Relaxed surfaces of TiO2 (C2/m)

Miller indices refer to the conventional cell with roughly a = 14.8 Å, b = 3.8 Å, c = 12.7 Å, beta = 98.8°. A slab's termination, or an adsorbate's site, needn't be the most stable one. Unless it was free, the lattice is the bulk crystal's, which may come from another functional.

A (201) slab (80 O and 40 Ti atoms), relaxed in r2SCAN with the first 38 atoms held:
120
Lattice="7.5016 0 0 -1.8754 15.6542 0 0 0 25.2372" pbc="T T F"
O -0.002 5.009 6.017
O 3.748 5.008 6.017
O -0.002 1.179 6.053
O 3.749 1.179 6.053
O 1.873 3.366 6.213
O 5.624 3.366 6.213
O 1.873 7.279 6.305
O 5.625 7.278 6.305
Ti 1.872 5.458 6.379
Ti 5.623 5.458 6.379
Ti -0.002 2.926 6.5
Ti 3.749 2.926 6.5
O 1.873 13.136 6.503
O 5.625 13.137 6.501
O -0.002 14.739 6.544
O 3.749 14.738 6.542
O -0.001 10.914 6.584
O 3.749 10.914 6.582
Ti 1.873 15.147 6.834
Ti 5.624 15.146 6.833
Ti -0.002 12.712 6.87
Ti 3.749 12.713 6.869
Ti 1.874 7.806 8.088
Ti 5.623 7.805 8.088
O 1.873 5.702 8.155
O 5.623 5.701 8.155
O -0.002 8.235 8.168
O 3.749 8.233 8.167
O -0.002 2.806 8.3
O 3.749 2.806 8.3
O 1.875 9.789 8.325
O 5.623 9.79 8.326
Ti -0.002 10.248 8.296
Ti 3.75 10.252 8.294
O -0.003 12.319 8.613
O 3.75 12.317 8.612
O 1.874 15.23 8.618
O 5.624 15.228 8.618
O -0.002 5.042 9.994
O 3.749 5.042 9.994
Ti -0.002 3.066 10.059
Ti 3.749 3.066 10.06
Ti 1.873 5.539 10.075
Ti 5.624 5.538 10.075
O 1.873 7.337 10.116
O 5.624 7.337 10.116
O -0.001 10.57 10.327
O 3.748 10.571 10.328
O 1.873 3.417 10.441
O 5.624 3.417 10.441
Ti 1.874 14.965 10.427
Ti 5.624 14.967 10.426
Ti -0.003 12.536 10.634
Ti 3.749 12.535 10.635
O 1.873 12.96 10.567
O 5.624 12.959 10.568
O -0.002 14.549 10.594
O 3.749 14.549 10.594
O -0.002 1.246 10.709
O 3.748 1.246 10.708
O 1.874 5.606 12.025
O 5.623 5.606 12.025
O -0.002 7.959 12.138
O 3.749 7.959 12.138
Ti -0.002 9.973 12.099
Ti 3.749 9.973 12.099
O 1.873 9.548 12.165
O 5.624 9.549 12.165
O -0.002 3.436 12.292
O 3.749 3.436 12.292
Ti 1.873 7.542 12.303
Ti 5.624 7.542 12.303
O -0.001 11.938 12.406
O 3.748 11.938 12.406
O 1.873 15.169 12.617
O 5.624 15.17 12.621
Ti -0.002 1.314 12.66
Ti 3.749 1.312 12.657
O 1.873 1.809 12.739
O 5.624 1.809 12.739
Ti 1.873 3.786 12.673
Ti 5.624 3.786 12.673
O 1.874 7.28 14.114
O 5.623 7.28 14.114
O -0.001 10.191 14.121
O 3.748 10.191 14.121
O 1.873 4.045 14.433
O 5.624 4.045 14.433
Ti -0.001 12.257 14.439
Ti 3.748 12.257 14.439
O 1.873 12.717 14.409
O 5.624 12.717 14.409
O 3.749 1.15 14.579
O -0.002 1.153 14.58
O -0.002 14.273 14.567
O 3.749 14.273 14.568
Ti 1.873 14.703 14.647
Ti 5.624 14.701 14.645
Ti 1.873 7.361 15.897
Ti 5.624 7.362 15.897
Ti -0.002 9.795 15.863
Ti 3.748 9.795 15.863
Ti 1.873 3.927 16.232
Ti 5.624 3.927 16.232
O -0.002 7.768 16.189
O 3.749 7.769 16.189
O 1.873 9.37 16.232
O 5.624 9.371 16.231
O -0.002 11.593 16.151
O 3.749 11.593 16.151
Ti -0.002 1.395 16.356
Ti 3.749 1.396 16.354
O 1.873 15.228 16.429
O 5.624 15.229 16.43
O -0.002 3.487 16.522
O 3.749 3.486 16.52
O 1.874 1.843 16.717
O 5.623 1.843 16.717
O 1.874 5.674 16.679
O 5.624 5.674 16.679
